Relaxed surfaces of Po2Te (P-3m1)

Miller indices refer to the conventional cell with roughly a = 4.6 Å, c = 5.7 Å. A slab's termination, or an adsorbate's site, needn't be the most stable one. Unless it was free, the lattice is the bulk crystal's, which may come from another functional.

A (10-12) slab (28 Po and 14 Te atoms), relaxed in r2SCAN:
42
Lattice="9.1567 0 0 0 9.8753 0 0 0 30.901" pbc="T T F"
Po 0.074 6.882 7.33
Te 0.003 3.876 7.38
Po 0.059 0.285 7.553
Te 2.316 0.428 9.336
Te 6.911 0.239 9.404
Po 2.39 3.75 9.444
Po 2.427 6.885 9.509
Po 6.802 6.98 9.5
Po 6.98 3.764 9.6
Te 4.598 7.082 11.623
Po 4.587 3.611 11.699
Po 4.59 0.51 11.824
Po 9.155 0.565 11.995
Po 9.125 3.696 12.047
Te 0.057 7.029 12.03
Po 2.235 7.093 14.078
Po 2.231 0.449 14.154
Po 6.822 0.415 14.331
Te 2.196 3.963 14.294
Po 6.928 7.196 14.321
Te 6.887 3.867 14.399
Te 4.559 0.612 16.502
Te 0.093 0.515 16.607
Po 4.624 4.064 16.57
Po 4.518 7.158 16.58
Po 0.058 4.03 16.747
Po 0.054 7.261 16.823
Po 2.321 0.783 18.854
Po 2.291 3.914 18.906
Te 2.232 7.325 18.871
Po 6.856 3.968 19.077
Po 6.858 0.868 19.202
Te 6.848 7.272 19.278
Po 4.465 0.715 21.301
Po 4.644 7.374 21.401
Po 9.019 7.469 21.392
Po 9.056 0.729 21.457
Te 4.535 4.24 21.497
Te 9.13 4.05 21.565
Po 2.231 4.193 23.348
Te 2.286 0.602 23.521
Po 2.216 7.472 23.571

A (10-12) slab (14 Po and 7 Te atoms), relaxed in r2SCAN with the first 9 atoms held:
21
Lattice="4.5783 0 0 0 9.8753 0 0 0 28.538" pbc="T T F"
Po 0 0.454 11.936
Po 0 3.701 11.876
Te 0 7.015 11.906
Po 2.289 0.517 14.239
Te 2.289 3.831 14.269
Po 2.289 7.145 14.299
Te 0 0.647 16.632
Po 0 7.209 16.602
Po 0 3.961 16.662
Po 0 0.345 7.385
Te 0 3.341 7.354
Po 0 6.997 7.407
Po 2.289 3.627 9.551
Po 2.289 6.897 9.593
Te 2.289 0.32 9.663
Po 2.289 0.765 18.945
Te 2.289 7.342 18.875
Po 2.289 4.036 18.988
Po 0 0.665 21.131
Te 0 4.322 21.184
Po 0 7.318 21.153

A (01-11) slab (10 Po and 5 Te atoms), relaxed in r2SCAN:
15
Lattice="4.5783 0 0 -2.2892 7.0964 0 0 0 27.4951" pbc="T T F"
Po 0 4.641 7.107
Po 2.289 2.475 7.32
Te 2.289 6.87 7.336
Te 2.289 2.246 10.34
Po 2.289 6.822 10.397
Po 0 4.601 10.612
Po 2.289 1.969 13.744
Te 0 4.431 13.748
Po 2.289 6.892 13.751
Po 0 4.26 16.883
Po 2.289 2.039 17.098
Te 2.289 6.615 17.155
Te 2.289 1.991 20.159
Po 2.289 6.386 20.175
Po 0 4.22 20.388
